Relaxed structures: Cu2GaBTe4

A uniaxial stress strained Cu2GaBTe4 along [100]. Positive strain is tensile. The atoms and the rest of the lattice relaxed, so that the only stress is the imposed one.

Cu2GaBTe4 (I-4), relaxed in r2SCAN (our DFT code):
{"group": "I-4", "cell": {"a": 5.844, "c": 11.442}, "sites": [["B", "2c", 0, 0.5, 0.25], ["Cu", "2a", 0, 0, 0], ["Cu", "2d", 0, 0.5, 0.75], ["Ga", "2b", 0, 0, 0.5], ["Te", "8g", 0.223, 0.2634, 0.135]]}

Cu2GaBTe4 (I-4), relaxed in r2SCAN+D4 (our DFT code):
{"group": "I-4", "cell": {"a": 5.819, "c": 11.395}, "sites": [["B", "2c", 0, 0.5, 0.25], ["Cu", "2a", 0, 0, 0], ["Cu", "2d", 0, 0.5, 0.75], ["Ga", "2b", 0, 0, 0.5], ["Te", "8g", 0.2233, 0.263, 0.1349]]}

Cu2GaBTe4 (I-4), relaxed in rev-vdW-DF2 (CP2K):
{"group": "I-4", "cell": {"a": 5.918, "c": 11.605}, "sites": [["B", "2c", 0, 0.5, 0.25], ["Cu", "2a", 0, 0, 0], ["Cu", "2d", 0, 0.5, 0.75], ["Ga", "2b", 0, 0, 0.5], ["Te", "8g", 0.2226, 0.2624, 0.1354]]}

Cu2GaBTe4 (I-4), -1% uniaxial strain along [100], relaxed in r2SCAN (our DFT code):
{"group": "C2", "cell": {"a": 8.235, "b": 11.483, "c": 5.786, "beta": 134.62}, "sites": [["B", "2b", 0, 0.2501, 0.5], ["Cu", "2a", 0, 0.9995, 0], ["Cu", "2b", 0, 0.75, 0.5], ["Ga", "2a", 0, 0.5005, 0], ["Te", "4c", 0.223, 0.135, 0.4856], ["Te", "4c", 0.2364, 0.3649, 0.9596]]}

Cu2GaBTe4 (I-4), -1% uniaxial strain along [100], relaxed in PBEsol (our DFT code):
{"group": "C2", "cell": {"a": 8.157, "b": 11.429, "c": 5.731, "beta": 134.61}, "sites": [["B", "2b", 0, 0.2501, 0.5], ["Cu", "2a", 0, 0.9995, 0], ["Cu", "2b", 0, 0.75, 0.5], ["Ga", "2a", 0, 0.5005, 0], ["Te", "4c", 0.2221, 0.1356, 0.4828], ["Te", "4c", 0.2384, 0.3644, 0.9608]]}

Cu2GaBTe4 (I-4), -1% uniaxial strain along [100], relaxed in r2SCAN+D4 (our DFT code):
{"group": "C2", "cell": {"a": 8.199, "b": 11.438, "c": 5.76, "beta": 134.61}, "sites": [["B", "2b", 0, 0.25, 0.5], ["Cu", "2a", 0, 0.9995, 0], ["Cu", "2b", 0, 0.7501, 0.5], ["Ga", "2a", 0, 0.5005, 0], ["Te", "4c", 0.2232, 0.1349, 0.4854], ["Te", "4c", 0.2368, 0.365, 0.9603]]}

Cu2GaBTe4 (I-4), -1% uniaxial strain along [100], relaxed in rev-vdW-DF2 (CP2K) (doubtful: the pseudopotential, basis or grid may have caused an error):
{"group": "C2", "cell": {"a": 8.341, "b": 11.646, "c": 5.859, "beta": 134.58}, "sites": [["B", "2b", 0, 0.2502, 0.5], ["Cu", "2a", 0, 0.9981, 0], ["Cu", "2b", 0, 0.7498, 0.5], ["Ga", "2a", 0, 0.5022, 0], ["Te", "4c", 0.2216, 0.1354, 0.4824], ["Te", "4c", 0.2367, 0.3645, 0.9603]]}

Cu2GaBTe4 (I-4), -0.5% uniaxial strain along [100], relaxed in r2SCAN (our DFT code):
{"group": "C2", "cell": {"a": 8.25, "b": 11.462, "c": 5.816, "beta": 134.81}, "sites": [["B", "2b", 0, 0.25, 0.5], ["Cu", "2a", 0, 0.9998, 0], ["Cu", "2b", 0, 0.75, 0.5], ["Ga", "2a", 0, 0.5002, 0], ["Te", "4c", 0.223, 0.135, 0.486], ["Te", "4c", 0.2365, 0.3649, 0.9596]]}

Cu2GaBTe4 (I-4), -0.5% uniaxial strain along [100], relaxed in PBEsol (our DFT code):
{"group": "C2", "cell": {"a": 8.172, "b": 11.408, "c": 5.759, "beta": 134.81}, "sites": [["B", "2b", 0, 0.25, 0.5], ["Cu", "2a", 0, 0.9998, 0], ["Cu", "2b", 0, 0.75, 0.5], ["Ga", "2a", 0, 0.5002, 0], ["Te", "4c", 0.2222, 0.1356, 0.4832], ["Te", "4c", 0.2385, 0.3644, 0.9609]]}

Cu2GaBTe4 (I-4), -0.5% uniaxial strain along [100], relaxed in r2SCAN+D4 (our DFT code):
{"group": "C2", "cell": {"a": 8.214, "b": 11.417, "c": 5.789, "beta": 134.8}, "sites": [["B", "2b", 0, 0.25, 0.5], ["Cu", "2a", 0, 0.9997, 0], ["Cu", "2b", 0, 0.75, 0.5], ["Ga", "2a", 0, 0.5003, 0], ["Te", "4c", 0.2233, 0.1349, 0.4858], ["Te", "4c", 0.2369, 0.365, 0.9603]]}

Cu2GaBTe4 (I-4), -0.5% uniaxial strain along [100], relaxed in rev-vdW-DF2 (CP2K) (doubtful: the pseudopotential, basis or grid may have caused an error):
{"group": "C2", "cell": {"a": 8.355, "b": 11.624, "c": 5.889, "beta": 134.78}, "sites": [["B", "2b", 0, 0.25, 0.5], ["Cu", "2a", 0, 0.999, 0], ["Cu", "2b", 0, 0.75, 0.5], ["Ga", "2a", 0, 0.5012, 0], ["Te", "4c", 0.222, 0.1354, 0.4835], ["Te", "4c", 0.2371, 0.3645, 0.9602]]}

Cu2GaBTe4 (I-4), +0.5% uniaxial strain along [100], relaxed in r2SCAN (our DFT code):
{"group": "C2", "cell": {"a": 8.279, "b": 11.42, "c": 5.836, "beta": 134.81}, "sites": [["B", "2b", 0, 0.75, 0.5], ["Cu", "2a", 0, 0.0003, 0], ["Cu", "2b", 0, 0.25, 0.5], ["Ga", "2a", 0, 0.4997, 0], ["Te", "4c", 0.2229, 0.865, 0.4861], ["Te", "4c", 0.2362, 0.635, 0.9592]]}

Cu2GaBTe4 (I-4), +0.5% uniaxial strain along [100], relaxed in PBEsol (our DFT code):
{"group": "C2", "cell": {"a": 8.199, "b": 11.366, "c": 5.779, "beta": 134.81}, "sites": [["B", "2b", 0, 0.75, 0.5], ["Cu", "2a", 0, 0.0003, 0], ["Cu", "2b", 0, 0.25, 0.5], ["Ga", "2a", 0, 0.4997, 0], ["Te", "4c", 0.2221, 0.8644, 0.4833], ["Te", "4c", 0.2383, 0.6356, 0.9606]]}

Cu2GaBTe4 (I-4), +0.5% uniaxial strain along [100], relaxed in r2SCAN+D4 (our DFT code):
{"group": "C2", "cell": {"a": 8.242, "b": 11.375, "c": 5.81, "beta": 134.81}, "sites": [["B", "2b", 0, 0.75, 0.5], ["Cu", "2a", 0, 0.0003, 0], ["Cu", "2b", 0, 0.25, 0.5], ["Ga", "2a", 0, 0.4998, 0], ["Te", "4c", 0.2232, 0.8651, 0.486], ["Te", "4c", 0.2367, 0.6349, 0.96]]}

Cu2GaBTe4 (I-4), +0.5% uniaxial strain along [100], relaxed in rev-vdW-DF2 (CP2K) (doubtful: the pseudopotential, basis or grid may have caused an error):
{"group": "C2", "cell": {"a": 8.38, "b": 11.587, "c": 5.906, "beta": 134.78}, "sites": [["B", "2b", 0, 0.75, 0.5], ["Cu", "2a", 0, 0.001, 0], ["Cu", "2b", 0, 0.25, 0.5], ["Ga", "2a", 0, 0.4988, 0], ["Te", "4c", 0.222, 0.8646, 0.4837], ["Te", "4c", 0.2369, 0.6355, 0.9599]]}

Cu2GaBTe4 (I-4), +1% uniaxial strain along [100], relaxed in r2SCAN (our DFT code):
{"group": "C2", "cell": {"a": 8.294, "b": 11.4, "c": 5.828, "beta": 134.62}, "sites": [["B", "2b", 0, 0.75, 0.5], ["Cu", "2a", 0, 0.0005, 0], ["Cu", "2b", 0, 0.2499, 0.5], ["Ga", "2a", 0, 0.4995, 0], ["Te", "4c", 0.2227, 0.865, 0.4859], ["Te", "4c", 0.2358, 0.635, 0.9588]]}

Cu2GaBTe4 (I-4), +1% uniaxial strain along [100], relaxed in PBEsol (our DFT code):
{"group": "C2", "cell": {"a": 8.213, "b": 11.345, "c": 5.77, "beta": 134.61}, "sites": [["B", "2b", 0, 0.7499, 0.5], ["Cu", "2a", 0, 0.0005, 0], ["Cu", "2b", 0, 0.25, 0.5], ["Ga", "2a", 0, 0.4995, 0], ["Te", "4c", 0.222, 0.8645, 0.483], ["Te", "4c", 0.2379, 0.6356, 0.9602]]}

Cu2GaBTe4 (I-4), +1% uniaxial strain along [100], relaxed in r2SCAN+D4 (our DFT code):
{"group": "C2", "cell": {"a": 8.256, "b": 11.354, "c": 5.802, "beta": 134.63}, "sites": [["B", "2b", 0, 0.75, 0.5], ["Cu", "2a", 0, 0.0005, 0], ["Cu", "2b", 0, 0.2499, 0.5], ["Ga", "2a", 0, 0.4995, 0], ["Te", "4c", 0.223, 0.8651, 0.4857], ["Te", "4c", 0.2363, 0.6349, 0.9596]]}

Cu2GaBTe4 (I-4), +1% uniaxial strain along [100], relaxed in rev-vdW-DF2 (CP2K) (doubtful: the pseudopotential, basis or grid may have caused an error):
{"group": "C2", "cell": {"a": 8.392, "b": 11.569, "c": 5.895, "beta": 134.58}, "sites": [["B", "2b", 0, 0.7498, 0.5], ["Cu", "2a", 0, 0.002, 0], ["Cu", "2b", 0, 0.2503, 0.5], ["Ga", "2a", 0, 0.4976, 0], ["Te", "4c", 0.2214, 0.8646, 0.4826], ["Te", "4c", 0.2362, 0.6355, 0.9598]]}

Cu2GaBTe4 (I-4), +1% uniaxial strain along [100], other dimensions held, relaxed in r2SCAN (our DFT code):
{"group": "C2", "cell": {"a": 8.307, "b": 11.442, "c": 5.845, "beta": 134.71}, "sites": [["B", "2b", 0, 0.75, 0.5], ["Cu", "2a", 0, 0.0004, 0], ["Cu", "2b", 0, 0.25, 0.5], ["Ga", "2a", 0, 0.4996, 0], ["Te", "4c", 0.2227, 0.865, 0.4861], ["Te", "4c", 0.2359, 0.635, 0.9588]]}

Cu2GaBTe4 (I-4), +1% uniaxial strain along [100], other dimensions held, relaxed in PBEsol (our DFT code):
{"group": "C2", "cell": {"a": 8.227, "b": 11.387, "c": 5.788, "beta": 134.71}, "sites": [["B", "2b", 0, 0.75, 0.5], ["Cu", "2a", 0, 0.0004, 0], ["Cu", "2b", 0, 0.25, 0.5], ["Ga", "2a", 0, 0.4996, 0], ["Te", "4c", 0.2219, 0.8644, 0.4832], ["Te", "4c", 0.238, 0.6356, 0.9602]]}

Cu2GaBTe4 (I-4), +1% uniaxial strain along [100], other dimensions held, relaxed in r2SCAN+D4 (our DFT code):
{"group": "C2", "cell": {"a": 8.269, "b": 11.397, "c": 5.818, "beta": 134.71}, "sites": [["B", "2b", 0, 0.75, 0.5], ["Cu", "2a", 0, 0.0004, 0], ["Cu", "2b", 0, 0.25, 0.5], ["Ga", "2a", 0, 0.4996, 0], ["Te", "4c", 0.223, 0.8651, 0.4859], ["Te", "4c", 0.2363, 0.6349, 0.9596]]}

Cu2GaBTe4 (I-4), +1% uniaxial strain along [100], other dimensions held, relaxed in rev-vdW-DF2 (CP2K) (doubtful: the pseudopotential, basis or grid may have caused an error):
{"group": "C2", "cell": {"a": 8.412, "b": 11.605, "c": 5.918, "beta": 134.71}, "sites": [["B", "2b", 0, 0.7499, 0.5], ["Cu", "2a", 0, 0.0019, 0], ["Cu", "2b", 0, 0.2502, 0.5], ["Ga", "2a", 0, 0.4978, 0], ["Te", "4c", 0.2214, 0.8646, 0.4827], ["Te", "4c", 0.2364, 0.6355, 0.9597]]}
